Relaxed structures: R3m GeTe(11-20) on C2/m MgV2O6(001)

4 cells of GeTe(11-20) on 6 of MgV2O6(001), with [4-40-1] along [110]; the film is strained by −3.2% and −4.2% in the plane and +1.8% along its normal. The learned potential PET-MAD placed the film on the substrate, for up to three pairs of terminations. DFT then relaxed up to 6 Å on each side of the interface, with the rest of the substrate held and the rest of the film rigid, and the same atoms of each slab alone.

The interface (44 Ge, 18 Mg, 108 O, 44 Te and 36 V atoms), relaxed in r2SCAN+rVV10:
250
Lattice="-3.4688 9.2424 0 -10.4064 0 0 0 0 56" pbc="T T F"
O -8.671 1.05 7.253
O -5.202 1.05 7.253
O -1.734 1.05 7.253
O -10.405 5.671 7.253
O -6.937 5.671 7.253
O -3.468 5.671 7.253
V -10.403 1.285 7.9
V -6.934 1.285 7.9
V -3.466 1.285 7.9
V -12.138 5.907 7.9
V -8.669 5.907 7.9
V -5.2 5.907 7.9
O -10.402 2.837 8.378
O -6.933 2.837 8.378
O -3.464 2.837 8.378
O -12.136 7.458 8.378
O -8.668 7.458 8.378
O -5.199 7.458 8.378
O -10.403 0.369 9.3
O -6.934 0.369 9.3
O -3.466 0.369 9.3
O -12.138 4.99 9.3
O -8.669 4.99 9.3
O -5.2 4.99 9.3
Mg -10.41 3.938 10.063
Mg -6.941 3.938 10.063
Mg -3.472 3.938 10.063
Mg -12.144 8.56 10.063
Mg -8.675 8.56 10.063
Mg -5.207 8.56 10.063
O -8.671 2.803 10.767
O -5.202 2.803 10.767
O -1.733 2.803 10.767
O -10.405 7.424 10.767
O -6.936 7.424 10.767
O -3.468 7.424 10.767
O -8.671 0.354 11.805
O -5.202 0.354 11.805
O -1.733 0.354 11.805
O -10.405 4.976 11.805
O -6.936 4.976 11.805
O -3.467 4.976 11.805
V -8.67 1.974 12.211
V -5.202 1.974 12.211
V -1.733 1.974 12.211
V -10.405 6.595 12.211
V -6.936 6.595 12.211
V -3.467 6.595 12.211
O -10.406 2.224 12.756
O -6.938 2.224 12.756
O -3.469 2.224 12.756
O -12.141 6.846 12.756
O -8.672 6.846 12.756
O -5.203 6.846 12.756
O -8.672 3.664 13.505
O -5.203 3.664 13.505
O -1.734 3.664 13.505
O -10.406 8.285 13.505
O -6.938 8.285 13.505
O -3.469 8.285 13.505
V -10.406 3.927 14.039
V -6.938 3.927 14.039
V -3.469 3.927 14.039
V -12.141 8.548 14.039
V -8.672 8.548 14.039
V -5.203 8.548 14.039
O -8.672 0.936 14.434
O -5.203 0.936 14.434
O -1.734 0.936 14.434
O -10.406 5.557 14.434
O -6.938 5.557 14.434
O -3.469 5.557 14.434
O -10.406 3.097 15.496
O -6.938 3.097 15.496
O -3.469 3.097 15.496
O -12.141 7.718 15.496
O -8.672 7.718 15.496
O -5.203 7.718 15.496
Mg -8.672 1.963 16.169
Mg -5.203 1.963 16.169
Mg -1.734 1.963 16.169
Mg -10.406 6.584 16.169
Mg -6.938 6.584 16.169
Mg -3.469 6.584 16.169
O -10.406 0.829 16.843
O -6.938 0.829 16.843
O -3.469 0.829 16.843
O -12.141 5.45 16.843
O -8.672 5.45 16.843
O -5.203 5.45 16.843
O -8.672 2.989 17.904
O -5.203 2.989 17.904
O -1.734 2.989 17.904
O -10.406 7.611 17.904
O -6.938 7.611 17.904
O -3.469 7.611 17.904
V -8.672 4.62 18.3
V -5.203 4.62 18.3
V -1.734 4.62 18.3
V -10.406 9.241 18.3
V -6.938 9.241 18.3
V -3.469 9.241 18.3
O -8.672 0.262 18.834
O -5.203 0.262 18.834
O -1.734 0.262 18.834
O -10.406 4.883 18.834
O -6.938 4.883 18.834
O -3.469 4.883 18.834
O -10.406 1.701 19.582
O -6.938 1.701 19.582
O -3.469 1.701 19.582
O -12.141 6.322 19.582
O -8.672 6.322 19.582
O -5.203 6.322 19.582
V -8.672 1.95 20.127
V -1.738 1.941 20.14
V -5.201 1.968 20.126
V -10.407 6.568 20.122
V -6.937 6.582 20.123
V -3.468 6.582 20.126
O -8.673 3.572 20.533
O -5.191 3.59 20.527
O -1.733 3.561 20.549
O -10.427 8.194 20.499
O -6.924 8.201 20.531
O -3.481 8.197 20.542
O -8.682 1.127 21.578
O -5.191 1.136 21.562
O -1.734 1.113 21.588
O -10.413 5.728 21.563
O -3.473 5.746 21.572
O -6.926 5.756 21.572
Mg -10.443 9.201 22.233
Mg -12.119 4.602 22.271
Mg -8.632 4.578 22.264
Mg -5.178 4.657 22.263
Mg -6.985 9.178 22.304
Mg -3.495 9.219 22.306
O -8.768 8.089 22.845
O -6.803 3.534 22.971
O -3.48 3.548 23.048
O -12.189 8.143 22.977
O -10.398 3.526 23.112
O -5.207 8.204 23.124
O -6.816 1.041 23.912
O -8.717 5.626 23.932
O -10.329 1.054 24.047
O -3.534 1.076 23.975
O -12.2 5.666 23.951
O -5.22 5.713 24.036
V -8.758 7.222 24.286
V -6.854 2.605 24.363
V -3.413 2.63 24.437
V -12.181 7.236 24.389
V -10.342 2.608 24.51
V -5.223 7.263 24.522
O -7.131 7.561 24.88
O -8.484 2.873 24.95
O -10.469 7.48 24.999
O -1.759 2.805 25.054
O -3.456 7.522 25.091
O -5.174 2.911 25.286
Ge -4.793 2.585 27.309
Te -6.341 0.374 27.366
Te -2.819 5.005 27.447
Te -6.079 7.311 27.445
Te -9.916 2.82 27.492
Ge -8.28 5.014 27.52
Ge -1.212 0.318 27.732
Ge -11.705 7.226 27.714
Ge -8.118 1.534 29.265
Te -6.365 3.937 29.281
Ge -4.574 6.106 29.315
Ge -11.713 3.865 29.419
Ge -8.264 8.575 29.401
Te -9.782 6.207 29.496
Te -2.818 1.539 29.575
Te -13.236 8.52 29.584
Te -6.341 0.44 31.587
Ge -1.434 0.37 31.735
Te -9.797 2.727 31.678
Te -2.892 5.059 31.724
Te -6.347 7.338 31.684
Ge -4.865 2.692 31.752
Ge -8.328 4.969 31.775
Ge -11.802 7.283 31.832
Ge -8.37 1.599 33.768
Te -2.897 1.595 33.764
Ge -11.839 3.909 33.768
Te -6.366 3.906 33.764
Te -9.834 6.217 33.764
Ge -4.901 6.22 33.768
Te -13.303 8.527 33.764
Ge -8.37 8.531 33.768
Te -6.366 0.44 35.89
Ge -1.432 0.444 35.893
Te -9.834 2.751 35.89
Ge -4.901 2.754 35.893
Ge -8.37 5.065 35.893
Te -2.897 5.061 35.89
Ge -11.839 7.375 35.893
Te -6.366 7.372 35.89
Ge -8.37 1.599 38.018
Te -2.897 1.595 38.015
Ge -11.839 3.909 38.018
Te -6.366 3.906 38.015
Te -9.834 6.217 38.015
Ge -4.901 6.22 38.018
Te -13.303 8.527 38.015
Ge -8.37 8.531 38.018
Te -6.366 0.44 40.14
Ge -1.432 0.444 40.144
Te -9.834 2.751 40.14
Ge -4.901 2.754 40.144
Ge -8.37 5.065 40.144
Te -2.897 5.061 40.14
Ge -11.839 7.375 40.144
Te -6.366 7.372 40.14
Ge -8.37 1.599 42.269
Te -2.897 1.595 42.265
Ge -11.839 3.909 42.269
Te -6.366 3.906 42.265
Te -9.834 6.217 42.265
Ge -4.901 6.22 42.269
Te -13.303 8.527 42.265
Ge -8.37 8.531 42.269
Ge -1.397 0.357 44.247
Ge -4.866 2.668 44.247
Ge -8.335 4.978 44.247
Ge -11.804 7.289 44.247
Te -6.365 0.423 44.361
Te -9.834 2.734 44.361
Te -2.896 5.044 44.361
Te -6.365 7.355 44.361
Te -2.872 1.596 46.475
Te -6.341 3.906 46.475
Te -9.81 6.217 46.475
Te -13.279 8.527 46.475
Ge -8.189 1.567 46.763
Ge -11.658 3.878 46.763
Ge -4.72 6.189 46.763
Ge -8.189 8.499 46.763
Ge -1.281 0.313 48.333
Ge -4.75 2.624 48.333
Ge -8.219 4.934 48.333
Ge -11.687 7.245 48.333
Te -6.326 0.447 48.687
Te -9.795 2.757 48.687
Te -2.858 5.068 48.687
Te -6.326 7.378 48.687

The strained slab of R3m GeTe(11-20) alone (44 Ge and 44 Te atoms), relaxed in r2SCAN+rVV10:
88
Lattice="-3.4688 9.2424 0 -10.4064 0 0 0 0 34.56" pbc="T T F"
Te -6.249 0.408 6.621
Te -9.717 2.721 6.621
Te -2.78 5.029 6.621
Te -6.248 7.342 6.622
Ge -1.209 0.27 6.976
Ge -4.68 2.578 6.976
Ge -8.147 4.891 6.976
Ge -11.618 7.2 6.976
Ge -8.116 1.528 8.525
Ge -11.586 3.837 8.524
Ge -4.647 6.15 8.525
Ge -8.117 8.459 8.524
Te -2.811 1.556 8.808
Te -6.278 3.868 8.809
Te -9.749 6.177 8.808
Te -13.216 8.49 8.809
Te -6.3 0.392 10.927
Te -9.769 2.703 10.927
Te -2.831 5.013 10.927
Te -6.3 7.324 10.927
Ge -1.357 0.307 11.071
Ge -4.826 2.618 11.071
Ge -8.295 4.928 11.071
Ge -11.763 7.239 11.071
Ge -8.329 1.57 13.034
Te -2.856 1.567 13.031
Ge -11.798 3.881 13.034
Te -6.325 3.877 13.031
Te -9.794 6.188 13.031
Ge -4.86 6.192 13.034
Te -13.262 8.498 13.031
Ge -8.329 8.502 13.034
Te -6.325 0.411 15.156
Ge -1.392 0.415 15.159
Te -9.794 2.722 15.156
Ge -4.86 2.726 15.159
Ge -8.329 5.036 15.159
Te -2.856 5.033 15.156
Ge -11.798 7.347 15.159
Te -6.325 7.343 15.156
Ge -8.329 1.57 17.285
Te -2.856 1.567 17.281
Ge -11.798 3.881 17.285
Te -6.325 3.877 17.281
Te -9.794 6.188 17.281
Ge -4.86 6.192 17.285
Te -13.262 8.498 17.281
Ge -8.329 8.502 17.285
Te -6.325 0.411 19.407
Ge -1.392 0.415 19.41
Te -9.794 2.722 19.407
Ge -4.86 2.726 19.41
Ge -8.329 5.036 19.41
Te -2.856 5.033 19.407
Ge -11.798 7.347 19.41
Te -6.325 7.343 19.407
Ge -8.329 1.57 21.535
Te -2.856 1.567 21.532
Ge -11.798 3.881 21.535
Te -6.325 3.877 21.532
Te -9.794 6.188 21.532
Ge -4.86 6.192 21.535
Te -13.262 8.498 21.532
Ge -8.329 8.502 21.535
Ge -1.357 0.329 23.514
Ge -4.826 2.639 23.514
Ge -8.294 4.95 23.514
Ge -11.763 7.26 23.514
Te -6.324 0.395 23.628
Te -9.793 2.705 23.628
Te -2.856 5.016 23.628
Te -6.324 7.326 23.628
Te -2.832 1.567 25.741
Te -6.301 3.878 25.741
Te -9.769 6.188 25.741
Te -13.238 8.499 25.741
Ge -8.148 1.539 26.03
Ge -11.617 3.849 26.03
Ge -4.679 6.16 26.03
Ge -8.148 8.47 26.03
Ge -1.24 0.284 27.599
Ge -4.709 2.595 27.599
Ge -8.178 4.906 27.599
Ge -11.647 7.216 27.599
Te -6.286 0.418 27.954
Te -9.755 2.729 27.954
Te -2.817 5.039 27.954
Te -6.286 7.35 27.954
